Relaxed structures from a DFT study of a free-standing 0.95 nm diameter [100] nanowire of PtAl (P213); 24 atoms per repeat

They can include metastable forms, forms that only their symmetry keeps from distorting, and reference structures, such as a clean host or a free molecule. Many lattices were held, and may come from another functional.

A wire (12 Al and 12 Pt atoms), relaxed in PBEsol:
24
Lattice="4.8774 0 0 0 20.5 0 0 -10.25 17.7535" pbc="T F F"
Pt 1.687 3.895 4.624
Al 0.727 6.214 4.61
Al 4.123 3.687 5.26
Pt 3.199 6.189 5.365
Al 1.699 2.768 6.786
Al 1.764 7.707 6.873
Pt 0.714 5.243 6.952
Pt 4.12 2.815 7.672
Al 3.185 5.277 7.687
Pt 4.192 7.669 7.683
Pt 1.621 3.789 9.148
Al 0.692 6.195 9.292
Pt 1.673 8.475 9.259
Al 0.609 1.366 9.38
Pt 3.046 1.559 9.992
Al 4.136 8.575 10.049
Al 4.131 3.813 10.077
Pt 3.142 6.09 10.073
Al 1.749 2.848 11.713
Pt 0.877 5.287 11.702
Al 1.706 7.788 11.679
Pt 4.173 2.971 12.332
Pt 4.148 7.548 12.311
Al 3.262 5.23 12.523

A wire (12 Al and 12 Pt atoms), relaxed in r2SCAN:
24
Lattice="4.8774 0 0 0 20.5 0 0 -10.25 17.7535" pbc="T F F"
Pt 1.657 3.862 4.571
Al 0.735 6.182 4.598
Al 4.101 3.691 5.253
Pt 3.206 6.185 5.346
Al 1.678 2.798 6.757
Al 1.765 7.696 6.888
Pt 0.736 5.257 6.953
Pt 4.101 2.813 7.647
Al 3.204 5.277 7.687
Pt 4.187 7.687 7.692
Pt 1.619 3.766 9.158
Al 0.614 1.364 9.348
Al 0.716 6.196 9.29
Pt 1.667 8.488 9.276
Pt 3.053 1.527 9.997
Al 4.133 3.783 10.099
Pt 3.175 6.077 10.071
Al 4.134 8.562 10.072
Al 1.739 2.85 11.691
Pt 0.885 5.304 11.71
Al 1.711 7.79 11.68
Pt 4.153 3.002 12.385
Pt 4.143 7.583 12.354
Al 3.264 5.262 12.52
